Relaxed structures from a DFT study of InEt3 adsorbed on bare amorphous InGaZnO4

They can include metastable forms and reference structures, such as a clean host or a free molecule. Learned potentials proposed many of the starting structures, and made any amorphous part.

A slab (C6Ga12H21In13O51Zn12), relaxed in r2SCAN+rVV10 with the first 49 atoms held:
115
Lattice="10.829 0 0 0.3179 10.7511 0 0 0 35" pbc="T T F"
H 6.159 1.301 5.038
H 9.985 6.903 5
O 6.706 1.677 5.732
H 1.831 8.44 5.737
O 10.09 6.826 5.95
O 8.868 9.608 6.05
H 6.772 5.285 6.134
O 2.513 8.651 6.381
H 3.297 10.146 6.561
Zn 3.717 7.121 6.902
Zn 6.086 3.032 7.03
O 6.423 4.947 6.963
O 2.601 5.678 7.016
In 7.698 0.346 7.124
Zn 0.766 6.134 7.088
Ga 9.493 8.29 7.071
O 3.888 10.652 7.162
O 5.386 7.717 7.442
O 4.489 2.702 8.114
O 0.259 7.92 8.051
O 1.716 3.176 8.243
Zn 1.709 9.127 8.236
Ga 4.83 9.322 8.173
O 7.258 2.042 8.269
In 2.622 1.39 8.402
H 9.552 5.044 8.396
O 10.501 5.272 8.447
O 6.345 10.305 8.376
O 8.415 7.617 8.45
In 3.377 4.463 8.578
In 6.727 6.307 8.645
O 9.246 10.389 8.787
O 0.994 0.127 8.881
O 3.435 8.629 9.243
In 5.629 1.426 9.6
O 8.09 4.944 9.619
O 4.987 5.459 9.582
Ga 10.218 0.599 9.681
O 9.913 2.411 9.734
Zn 8.079 2.971 9.749
In 10.23 7.105 9.838
In 7.68 9.351 9.783
In 0.573 3.853 9.89
O 3.678 0.929 10.12
O 2.184 5.177 10.183
Zn 4.381 7.154 10.381
O 6.287 7.765 10.385
O 6.467 2.804 10.964
Zn 2.419 8.977 10.968
O 6.545 0.062 11.004
O 0.61 8.415 10.974
O 10.445 5.533 11.2
O 8.826 8.288 11.181
Zn 5.707 4.556 11.271
Ga 8.701 5.016 11.409
O 9.977 0.266 11.509
O 1.493 2.459 11.459
Ga 2.933 1.262 11.796
O 3.248 7.32 11.929
Ga 7.127 7.517 12.121
Ga 10.207 9.237 12.097
In 2.379 5.41 12.213
O 7.153 5.662 12.162
O 9.023 3.421 12.252
O 2.884 10.258 12.29
In 10.613 1.966 12.629
O 4.26 4.577 12.578
In 6.425 1.141 12.7
O 4.353 1.686 12.92
O 5.829 8.408 13.261
Zn 3.93 8.471 13.382
O 8.391 7.792 13.549
Ga 4.73 3.311 13.823
O 1.245 4.683 13.823
O 10.72 9.557 13.84
O 6.542 2.9 13.923
Ga 8.278 3.394 13.968
Zn 1.845 10.346 13.97
O 1.323 1.448 14.059
O 7.575 10.642 14.213
O 9.375 1.983 14.356
Ga 7.12 8.909 14.52
O 2.546 8.7 14.687
O 8.871 4.941 14.82
Zn 0.801 8.081 14.835
Zn 9.065 0.126 14.974
In 2.019 3.032 15.099
Ga 10.747 5.026 15.075
Ga 8.625 6.813 15.099
O 3.927 3.431 15.418
O 10.483 6.798 15.515
O 7.463 7.875 15.999
O 0.513 3.81 16.308
H 7.511 2.294 16.416
H 10.627 0.938 16.553
C 9.871 0.164 16.79
H 0.902 9.382 16.858
H 2.021 0.935 17.141
H 6.327 3.236 17.304
H 9.085 0.578 17.437
C 7.275 2.698 17.403
H 8.447 4.524 17.354
C 10.856 9.71 17.438
H 2.884 2.446 17.54
H 10.163 8.869 17.501
In 10.368 2.791 17.922
C 8.371 3.61 17.948
C 2.381 1.57 17.961
H 7.1 1.841 18.057
H 0.408 9.9 18.448
H 3.165 0.992 18.459
C 1.264 1.961 18.925
H 8.154 3.914 18.974
H 0.913 1.096 19.491
H 1.621 2.693 19.653

A slab (C6Ga12H21In13O51Zn12), relaxed in r2SCAN+rVV10 with the first 49 atoms held:
115
Lattice="10.829 0 0 0.3179 10.7511 0 0 0 35" pbc="T T F"
H 6.159 1.301 5.038
H 9.985 6.903 5
O 6.706 1.677 5.732
H 1.831 8.44 5.737
O 10.09 6.826 5.95
O 8.868 9.608 6.05
H 6.772 5.285 6.134
O 2.513 8.651 6.381
H 3.297 10.146 6.561
Zn 3.717 7.121 6.902
Zn 6.086 3.032 7.03
O 6.423 4.947 6.963
O 2.601 5.678 7.016
In 7.698 0.346 7.124
Zn 0.766 6.134 7.088
Ga 9.493 8.29 7.071
O 3.888 10.652 7.162
O 5.386 7.717 7.442
O 4.489 2.702 8.114
O 0.259 7.92 8.051
O 1.716 3.176 8.243
Zn 1.709 9.127 8.236
Ga 4.83 9.322 8.173
O 7.258 2.042 8.269
In 2.622 1.39 8.402
H 9.552 5.044 8.396
O 10.501 5.272 8.447
O 6.345 10.305 8.376
O 8.415 7.617 8.45
In 3.377 4.463 8.578
In 6.727 6.307 8.645
O 9.246 10.389 8.787
O 0.994 0.127 8.881
O 3.435 8.629 9.243
In 5.629 1.426 9.6
O 8.09 4.944 9.619
O 4.987 5.459 9.582
Ga 10.218 0.599 9.681
O 9.913 2.411 9.734
Zn 8.079 2.971 9.749
In 10.23 7.105 9.838
In 7.68 9.351 9.783
In 0.573 3.853 9.89
O 3.678 0.929 10.12
O 2.184 5.177 10.183
Zn 4.381 7.154 10.381
O 6.287 7.765 10.385
O 6.467 2.804 10.964
Zn 2.419 8.977 10.968
O 6.545 0.063 11.004
O 0.609 8.415 10.976
O 10.444 5.533 11.2
O 8.825 8.288 11.184
Zn 5.708 4.556 11.267
Ga 8.701 5.016 11.409
O 9.977 0.265 11.509
O 1.494 2.459 11.458
Ga 2.933 1.262 11.796
O 3.247 7.321 11.929
Ga 7.127 7.516 12.122
Ga 10.206 9.238 12.098
O 9.02 3.417 12.247
In 2.38 5.41 12.212
O 7.152 5.66 12.161
O 2.883 10.258 12.291
In 10.614 1.965 12.627
O 4.261 4.577 12.575
In 6.424 1.139 12.701
O 4.354 1.688 12.92
O 5.827 8.405 13.262
Zn 3.928 8.47 13.383
O 8.388 7.785 13.554
Ga 4.733 3.314 13.821
O 1.24 4.683 13.817
O 10.717 9.56 13.842
O 6.543 2.893 13.937
Ga 8.278 3.39 13.963
Zn 1.843 10.346 13.971
O 1.323 1.447 14.059
O 7.574 10.636 14.207
O 9.379 1.982 14.353
Ga 7.119 8.905 14.52
O 2.542 8.699 14.686
O 8.872 4.937 14.813
Zn 0.796 8.08 14.83
Zn 9.057 0.131 14.974
In 2.02 3.037 15.09
Ga 10.745 5.025 15.072
Ga 8.618 6.805 15.106
O 3.923 3.445 15.41
O 10.48 6.797 15.513
O 7.456 7.872 16.002
O 0.522 3.818 16.308
H 10.614 0.932 16.56
C 9.844 0.172 16.799
H 8.028 3.334 16.901
H 0.847 9.366 16.893
H 2.05 0.927 17.134
H 9.056 0.606 17.431
H 2.91 2.443 17.517
H 10.094 8.881 17.517
C 10.801 9.711 17.461
H 9.123 5.63 17.578
C 2.416 1.567 17.948
In 10.408 2.778 17.927
C 8.411 3.577 17.895
H 7.397 5.51 17.9
C 8.371 5.082 18.154
H 3.209 0.996 18.44
H 0.341 9.899 18.476
H 7.793 3.034 18.612
C 1.309 1.957 18.923
H 8.565 5.314 19.204
H 0.963 1.093 19.493
H 1.67 2.692 19.646

A slab (C6Ga12H21In13O51Zn12), relaxed in r2SCAN+rVV10 with the first 49 atoms held:
115
Lattice="10.829 0 0 0.3179 10.7511 0 0 0 35" pbc="T T F"
H 6.159 1.301 5.038
H 9.985 6.903 5
O 6.706 1.677 5.732
H 1.831 8.44 5.737
O 10.09 6.826 5.95
O 8.868 9.608 6.05
H 6.772 5.285 6.134
O 2.513 8.651 6.381
H 3.297 10.146 6.561
Zn 3.717 7.121 6.902
Zn 6.086 3.032 7.03
O 6.423 4.947 6.963
O 2.601 5.678 7.016
In 7.698 0.346 7.124
Zn 0.766 6.134 7.088
Ga 9.493 8.29 7.071
O 3.888 10.652 7.162
O 5.386 7.717 7.442
O 4.489 2.702 8.114
O 0.259 7.92 8.051
O 1.716 3.176 8.243
Zn 1.709 9.127 8.236
Ga 4.83 9.322 8.173
O 7.258 2.042 8.269
In 2.622 1.39 8.402
H 9.552 5.044 8.396
O 10.501 5.272 8.447
O 6.345 10.305 8.376
O 8.415 7.617 8.45
In 3.377 4.463 8.578
In 6.727 6.307 8.645
O 9.246 10.389 8.787
O 0.994 0.127 8.881
O 3.435 8.629 9.243
In 5.629 1.426 9.6
O 8.09 4.944 9.619
O 4.987 5.459 9.582
Ga 10.218 0.599 9.681
O 9.913 2.411 9.734
Zn 8.079 2.971 9.749
In 10.23 7.105 9.838
In 7.68 9.351 9.783
In 0.573 3.853 9.89
O 3.678 0.929 10.12
O 2.184 5.177 10.183
Zn 4.381 7.154 10.381
O 6.287 7.765 10.385
O 6.467 2.804 10.964
Zn 2.419 8.977 10.968
O 6.542 0.063 10.996
O 0.606 8.421 10.975
O 10.428 5.507 11.196
O 8.834 8.286 11.169
Zn 5.714 4.562 11.274
Ga 8.702 4.964 11.431
O 9.948 0.287 11.512
O 1.476 2.453 11.452
Ga 2.921 1.275 11.786
O 3.251 7.338 11.924
Ga 7.129 7.518 12.113
Ga 10.201 9.25 12.096
In 2.404 5.429 12.201
O 7.169 5.657 12.166
O 9.037 3.369 12.343
O 2.859 10.279 12.286
O 4.279 4.59 12.588
In 6.396 1.149 12.681
In 10.619 1.943 12.667
O 4.341 1.703 12.908
O 5.797 8.414 13.223
Zn 3.904 8.487 13.393
O 8.371 7.854 13.539
Ga 4.726 3.314 13.831
O 1.271 4.747 13.791
O 10.726 9.633 13.817
O 6.543 2.894 13.925
Zn 1.857 10.401 13.986
O 1.318 1.508 14.075
Ga 8.27 3.381 14.053
O 7.517 10.664 14.203
Ga 7.054 8.926 14.501
O 9.405 1.994 14.575
O 2.532 8.748 14.699
O 8.856 4.985 14.761
Zn 0.771 8.168 14.852
Zn 8.981 0.072 15.046
Ga 10.741 5.118 14.998
In 2.011 3.117 15.128
Ga 8.564 6.832 15.073
O 3.933 3.416 15.429
O 10.434 6.863 15.449
O 7.328 7.827 15.946
H 6.875 1.676 16.217
O 0.434 3.882 16.213
H 9.619 8.856 16.382
H 1.619 0.771 16.741
C 9.864 9.871 16.705
H 10.96 9.908 16.764
In 10.069 2.176 16.876
H 8.044 3.908 16.932
C 6.916 2.072 17.233
H 5.989 2.633 17.381
C 8.136 2.961 17.473
C 1.079 1.22 17.586
H 2.373 2.995 17.827
H 6.905 1.22 17.913
H 8.175 9.804 18.05
C 9.244 10.018 18.093
H 0.764 0.378 18.205
C 1.984 2.147 18.398
H 9.04 0.265 18.53
H 8.219 3.229 18.53
H 2.852 1.608 18.786
H 9.688 9.313 18.802
H 1.455 2.575 19.252

A slab (C6Ga12H21In13O51Zn12), relaxed in r2SCAN+rVV10 with the first 49 atoms held:
115
Lattice="10.829 0 0 0.3179 10.7511 0 0 0 35" pbc="T T F"
H 6.159 1.301 5.038
H 9.985 6.903 5
O 6.706 1.677 5.732
H 1.831 8.44 5.737
O 10.09 6.826 5.95
O 8.868 9.608 6.05
H 6.772 5.285 6.134
O 2.513 8.651 6.381
H 3.297 10.146 6.561
Zn 3.717 7.121 6.902
Zn 6.086 3.032 7.03
O 6.423 4.947 6.963
O 2.601 5.678 7.016
In 7.698 0.346 7.124
Zn 0.766 6.134 7.088
Ga 9.493 8.29 7.071
O 3.888 10.652 7.162
O 5.386 7.717 7.442
O 4.489 2.702 8.114
O 0.259 7.92 8.051
O 1.716 3.176 8.243
Zn 1.709 9.127 8.236
Ga 4.83 9.322 8.173
O 7.258 2.042 8.269
In 2.622 1.39 8.402
H 9.552 5.044 8.396
O 10.501 5.272 8.447
O 6.345 10.305 8.376
O 8.415 7.617 8.45
In 3.377 4.463 8.578
In 6.727 6.307 8.645
O 9.246 10.389 8.787
O 0.994 0.127 8.881
O 3.435 8.629 9.243
In 5.629 1.426 9.6
O 8.09 4.944 9.619
O 4.987 5.459 9.582
Ga 10.218 0.599 9.681
O 9.913 2.411 9.734
Zn 8.079 2.971 9.749
In 10.23 7.105 9.838
In 7.68 9.351 9.783
In 0.573 3.853 9.89
O 3.678 0.929 10.12
O 2.184 5.177 10.183
Zn 4.381 7.154 10.381
O 6.287 7.765 10.385
O 6.467 2.804 10.964
Zn 2.419 8.977 10.968
O 6.547 0.063 11.004
O 0.61 8.414 10.973
O 10.443 5.532 11.199
O 8.825 8.287 11.182
Zn 5.704 4.554 11.276
Ga 8.699 5.016 11.409
O 9.975 0.265 11.508
O 1.493 2.459 11.46
Ga 2.933 1.262 11.796
O 3.25 7.322 11.928
Ga 7.126 7.517 12.122
Ga 10.207 9.236 12.096
In 2.381 5.414 12.21
O 7.15 5.662 12.161
O 9.023 3.423 12.258
O 2.882 10.259 12.29
In 10.61 1.963 12.628
O 4.257 4.573 12.589
In 6.428 1.139 12.701
O 4.355 1.683 12.919
O 5.827 8.41 13.259
Zn 3.929 8.473 13.383
O 8.386 7.79 13.551
Ga 4.731 3.302 13.831
O 1.241 4.699 13.818
O 10.72 9.556 13.837
O 6.542 2.897 13.927
Ga 8.278 3.392 13.974
Zn 1.843 10.347 13.97
O 1.322 1.45 14.058
O 7.575 10.64 14.215
O 9.372 1.975 14.353
Ga 7.115 8.908 14.521
O 2.543 8.7 14.684
O 8.866 4.939 14.829
Zn 0.797 8.084 14.837
Zn 9.066 0.116 14.976
In 2.017 3.051 15.075
Ga 10.742 5.034 15.075
Ga 8.617 6.813 15.104
O 3.925 3.406 15.43
O 10.475 6.804 15.517
O 7.453 7.874 16.001
O 0.52 3.817 16.295
H 7.592 2.291 16.432
H 10.653 0.929 16.51
C 9.904 0.161 16.778
H 0.946 9.389 16.86
H 6.41 3.208 17.35
H 9.126 0.587 17.427
C 7.355 2.663 17.431
C 10.902 9.722 17.44
H 8.531 4.488 17.451
H 10.216 8.877 17.525
In 10.456 2.742 17.926
H 1.871 1.292 18.048
C 8.455 3.551 18.009
H 7.175 1.785 18.055
H 2.748 3.681 18.132
H 0.46 9.934 18.443
C 1.48 2.016 18.771
C 2.494 3.127 19.039
H 8.241 3.815 19.047
H 3.428 2.718 19.434
H 1.257 1.451 19.678
H 2.123 3.851 19.768

A slab (C6Ga12H21In13O51Zn12), relaxed in r2SCAN+rVV10 with the first 49 atoms held:
115
Lattice="10.829 0 0 0.3179 10.7511 0 0 0 35" pbc="T T F"
H 6.159 1.301 5.038
H 9.985 6.903 5
O 6.706 1.677 5.732
H 1.831 8.44 5.737
O 10.09 6.826 5.95
O 8.868 9.608 6.05
H 6.772 5.285 6.134
O 2.513 8.651 6.381
H 3.297 10.146 6.561
Zn 3.717 7.121 6.902
Zn 6.086 3.032 7.03
O 6.423 4.947 6.963
O 2.601 5.678 7.016
In 7.698 0.346 7.124
Zn 0.766 6.134 7.088
Ga 9.493 8.29 7.071
O 3.888 10.652 7.162
O 5.386 7.717 7.442
O 4.489 2.702 8.114
O 0.259 7.92 8.051
O 1.716 3.176 8.243
Zn 1.709 9.127 8.236
Ga 4.83 9.322 8.173
O 7.258 2.042 8.269
In 2.622 1.39 8.402
H 9.552 5.044 8.396
O 10.501 5.272 8.447
O 6.345 10.305 8.376
O 8.415 7.617 8.45
In 3.377 4.463 8.578
In 6.727 6.307 8.645
O 9.246 10.389 8.787
O 0.994 0.127 8.881
O 3.435 8.629 9.243
In 5.629 1.426 9.6
O 8.09 4.944 9.619
O 4.987 5.459 9.582
Ga 10.218 0.599 9.681
O 9.913 2.411 9.734
Zn 8.079 2.971 9.749
In 10.23 7.105 9.838
In 7.68 9.351 9.783
In 0.573 3.853 9.89
O 3.678 0.929 10.12
O 2.184 5.177 10.183
Zn 4.381 7.154 10.381
O 6.287 7.765 10.385
O 6.467 2.804 10.964
Zn 2.419 8.977 10.968
O 6.556 0.067 10.991
O 0.603 8.43 10.976
O 10.431 5.528 11.192
O 8.824 8.299 11.203
Zn 5.691 4.552 11.29
O 1.513 2.467 11.432
Ga 8.698 4.99 11.42
O 9.989 0.301 11.522
Ga 2.939 1.264 11.803
O 3.233 7.308 11.917
Ga 7.12 7.503 12.106
Ga 10.213 9.275 12.081
In 2.375 5.382 12.229
O 7.154 5.654 12.162
O 9.029 3.412 12.304
O 2.885 10.254 12.295
In 10.667 2.017 12.644
O 4.264 4.558 12.609
In 6.442 1.184 12.66
O 4.379 1.673 12.894
O 5.79 8.371 13.236
Zn 3.898 8.489 13.343
O 8.329 7.793 13.575
O 1.224 4.718 13.828
O 6.556 2.889 13.947
Ga 4.711 3.271 13.852
O 10.708 9.593 13.85
O 1.397 1.494 14.034
Ga 8.297 3.376 14.035
Zn 1.904 10.402 14.021
O 7.574 10.624 14.13
O 9.427 1.962 14.39
Ga 7.043 8.925 14.471
O 2.533 8.717 14.672
Zn 9.106 0.131 14.763
Zn 0.824 8.053 14.767
O 8.864 4.937 14.863
Ga 8.61 6.78 15.075
In 1.969 3.079 15.234
Ga 10.767 5.037 15.184
O 3.922 3.317 15.443
O 10.453 6.856 15.467
H 5.464 0.002 15.896
O 7.421 7.876 15.98
H 4.994 9.142 16.002
H 9.48 9.48 16.259
O 0.525 3.869 16.388
C 5.138 10.108 16.507
H 4.149 10.583 16.5
H 8.136 0.255 16.594
C 9.202 10.286 16.958
H 10.617 0.895 17.182
C 10.044 0.145 17.737
H 8.056 5.695 17.824
H 9.711 6.322 17.77
C 5.695 9.919 17.917
In 7.64 8.907 17.963
H 11.052 10.116 18.066
H 5.485 0.139 18.406
C 8.873 6.095 18.433
H 4.996 9.338 18.523
H 9.682 0.646 18.637
H 9.207 5.279 19.081
C 8.442 7.327 19.229
H 9.284 7.727 19.799
H 7.669 7.065 19.955

A slab (C6Ga12H21In13O51Zn12), relaxed in r2SCAN+rVV10 with the first 49 atoms held:
115
Lattice="10.829 0 0 0.3179 10.7511 0 0 0 35" pbc="T T F"
H 6.159 1.301 5.038
H 9.985 6.903 5
O 6.706 1.677 5.732
H 1.831 8.44 5.737
O 10.09 6.826 5.95
O 8.868 9.608 6.05
H 6.772 5.285 6.134
O 2.513 8.651 6.381
H 3.297 10.146 6.561
Zn 3.717 7.121 6.902
Zn 6.086 3.032 7.03
O 6.423 4.947 6.963
O 2.601 5.678 7.016
In 7.698 0.346 7.124
Zn 0.766 6.134 7.088
Ga 9.493 8.29 7.071
O 3.888 10.652 7.162
O 5.386 7.717 7.442
O 4.489 2.702 8.114
O 0.259 7.92 8.051
O 1.716 3.176 8.243
Zn 1.709 9.127 8.236
Ga 4.83 9.322 8.173
O 7.258 2.042 8.269
In 2.622 1.39 8.402
H 9.552 5.044 8.396
O 10.501 5.272 8.447
O 6.345 10.305 8.376
O 8.415 7.617 8.45
In 3.377 4.463 8.578
In 6.727 6.307 8.645
O 9.246 10.389 8.787
O 0.994 0.127 8.881
O 3.435 8.629 9.243
In 5.629 1.426 9.6
O 8.09 4.944 9.619
O 4.987 5.459 9.582
Ga 10.218 0.599 9.681
O 9.913 2.411 9.734
Zn 8.079 2.971 9.749
In 10.23 7.105 9.838
In 7.68 9.351 9.783
In 0.573 3.853 9.89
O 3.678 0.929 10.12
O 2.184 5.177 10.183
Zn 4.381 7.154 10.381
O 6.287 7.765 10.385
O 6.467 2.804 10.964
Zn 2.419 8.977 10.968
O 6.569 0.077 10.995
O 0.626 8.408 10.973
O 10.383 5.514 11.166
O 8.838 8.328 11.185
O 1.585 2.453 11.317
Zn 5.654 4.535 11.324
Ga 8.662 4.979 11.427
O 10.057 0.348 11.564
Ga 2.956 1.252 11.814
O 3.272 7.269 11.964
Ga 10.239 9.301 12.031
Ga 7.151 7.499 12.112
In 2.387 5.322 12.217
O 7.109 5.645 12.154
O 8.952 3.397 12.345
O 3.009 10.204 12.255
In 6.47 1.21 12.653
In 10.822 2.351 12.679
O 4.245 4.476 12.69
O 4.398 1.612 12.947
O 5.938 8.424 13.301
Zn 4.022 8.493 13.343
O 0.93 4.428 13.408
O 8.458 7.66 13.517
O 10.745 9.539 13.831
Zn 1.865 10.36 13.841
O 1.499 1.469 13.869
Ga 4.621 3.174 13.942
O 6.538 2.867 14.033
Ga 8.291 3.394 14.108
O 7.713 10.641 14.1
Zn 9.247 0.248 14.37
O 9.58 2.09 14.51
H 3.843 6.231 14.452
Ga 7.317 8.89 14.489
H 6.213 6.038 14.621
O 2.627 8.811 14.66
Zn 0.991 8.027 14.78
O 9.016 4.88 14.967
Ga 10.961 4.886 14.991
Ga 8.848 6.785 15.101
O 10.719 6.712 15.361
O 3.727 3.142 15.522
C 5.672 5.796 15.543
C 4.223 6.298 15.475
H 5.759 4.712 15.676
In 1.875 2.15 15.799
H 4.128 7.328 15.813
O 7.871 8.036 16.014
H 10.911 10.337 16.184
O 1.134 4.082 16.268
H 6.198 6.261 16.378
In 3.143 4.895 16.725
H 2.503 10.43 16.832
C 1.51 0.48 17.144
C 0.38 10.749 17.158
H 10.184 0.792 17.403
H 11.059 9.939 17.88
H 1.815 0.796 18.14
H 3.401 2.345 18.84
C 3.284 4.518 18.855
H 1.764 2.975 19.033
H 4.328 4.686 19.135
C 2.81 3.141 19.3
H 2.702 5.305 19.341
H 2.891 3.014 20.384

A slab (C6Ga12H21In13O51Zn12), relaxed in r2SCAN+rVV10 with the first 49 atoms held:
115
Lattice="10.829 0 0 0.3179 10.7511 0 0 0 35" pbc="T T F"
H 6.159 1.301 5.038
H 9.985 6.903 5
O 6.706 1.677 5.732
H 1.831 8.44 5.737
O 10.09 6.826 5.95
O 8.868 9.608 6.05
H 6.772 5.285 6.134
O 2.513 8.651 6.381
H 3.297 10.146 6.561
Zn 3.717 7.121 6.902
Zn 6.086 3.032 7.03
O 6.423 4.947 6.963
O 2.601 5.678 7.016
In 7.698 0.346 7.124
Zn 0.766 6.134 7.088
Ga 9.493 8.29 7.071
O 3.888 10.652 7.162
O 5.386 7.717 7.442
O 4.489 2.702 8.114
O 0.259 7.92 8.051
O 1.716 3.176 8.243
Zn 1.709 9.127 8.236
Ga 4.83 9.322 8.173
O 7.258 2.042 8.269
In 2.622 1.39 8.402
H 9.552 5.044 8.396
O 10.501 5.272 8.447
O 6.345 10.305 8.376
O 8.415 7.617 8.45
In 3.377 4.463 8.578
In 6.727 6.307 8.645
O 9.246 10.389 8.787
O 0.994 0.127 8.881
O 3.435 8.629 9.243
In 5.629 1.426 9.6
O 8.09 4.944 9.619
O 4.987 5.459 9.582
Ga 10.218 0.599 9.681
O 9.913 2.411 9.734
Zn 8.079 2.971 9.749
In 10.23 7.105 9.838
In 7.68 9.351 9.783
In 0.573 3.853 9.89
O 3.678 0.929 10.12
O 2.184 5.177 10.183
Zn 4.381 7.154 10.381
O 6.287 7.765 10.385
O 6.467 2.804 10.964
Zn 2.419 8.977 10.968
O 6.573 0.078 11.003
O 0.627 8.406 10.975
O 10.388 5.513 11.169
O 8.838 8.321 11.178
O 1.581 2.455 11.3
Zn 5.658 4.539 11.326
Ga 8.666 4.977 11.426
O 10.059 0.338 11.564
Ga 2.953 1.264 11.816
O 3.268 7.276 11.958
Ga 10.232 9.288 12.03
Ga 7.155 7.49 12.11
In 2.388 5.332 12.223
O 7.119 5.639 12.162
O 3.038 10.205 12.238
O 8.954 3.391 12.336
In 6.457 1.204 12.666
In 10.815 2.344 12.659
O 4.265 4.531 12.715
O 4.396 1.646 12.942
O 5.936 8.399 13.292
Zn 4.028 8.534 13.301
O 0.953 4.419 13.429
O 8.475 7.663 13.513
O 1.516 1.452 13.804
O 10.736 9.524 13.831
Zn 1.833 10.34 13.788
Ga 4.634 3.209 13.942
O 6.543 2.876 14.041
Ga 8.304 3.377 14.103
O 7.678 10.612 14.127
Zn 9.216 0.218 14.352
O 9.578 2.051 14.483
Ga 7.299 8.847 14.502
O 2.625 8.819 14.609
Zn 1.007 8.002 14.779
Ga 0.164 4.85 15.028
O 9.037 4.851 14.962
Ga 8.864 6.746 15.08
H 3.039 6.427 15.213
O 10.734 6.685 15.369
O 3.726 3.167 15.504
In 1.904 2.082 15.735
H 5.478 6.413 15.659
H 4.871 8.052 15.903
O 7.811 7.922 16.002
H 11.054 10.237 16.218
O 1.062 3.939 16.309
C 3.383 6.514 16.252
C 4.817 7.023 16.28
H 2.712 7.215 16.754
H 2.677 10.393 16.803
C 1.664 0.424 17.119
In 3.064 4.567 17.066
C 0.553 10.642 17.185
H 5.245 7.037 17.283
H 10.343 0.661 17.467
H 0.457 9.822 17.905
H 1.987 0.78 18.097
H 3.802 2.478 18.591
C 3.236 3.373 18.864
H 2.222 3.05 19.115
H 4.908 4.408 19.814
C 3.888 4.093 20.044
H 3.332 4.987 20.332
H 3.942 3.448 20.926

The free adsorbate (C6H15In), relaxed in r2SCAN+rVV10:
22
C6H15In
In -0.371 0.005 0.238
C -2.827 1.414 -1.11
C -2.507 0.33 -0.084
H -3.904 1.544 -1.252
H -2.398 1.184 -2.088
H -2.424 2.384 -0.811
H -2.938 -0.631 -0.382
H -2.955 0.563 0.887
C 1.158 -2.595 0.941
C 0.438 -1.449 1.658
H 1.968 -2.232 0.305
H 1.6 -3.307 1.646
H 0.48 -3.166 0.301
H 1.135 -0.921 2.315
H -0.363 -1.834 2.293
C 2.476 1.193 -0.333
C 1.083 1.122 -0.957
H 2.462 1.7 0.634
H 2.893 0.198 -0.16
H 3.187 1.734 -0.967
H 1.125 0.64 -1.939
H 0.682 2.123 -1.138
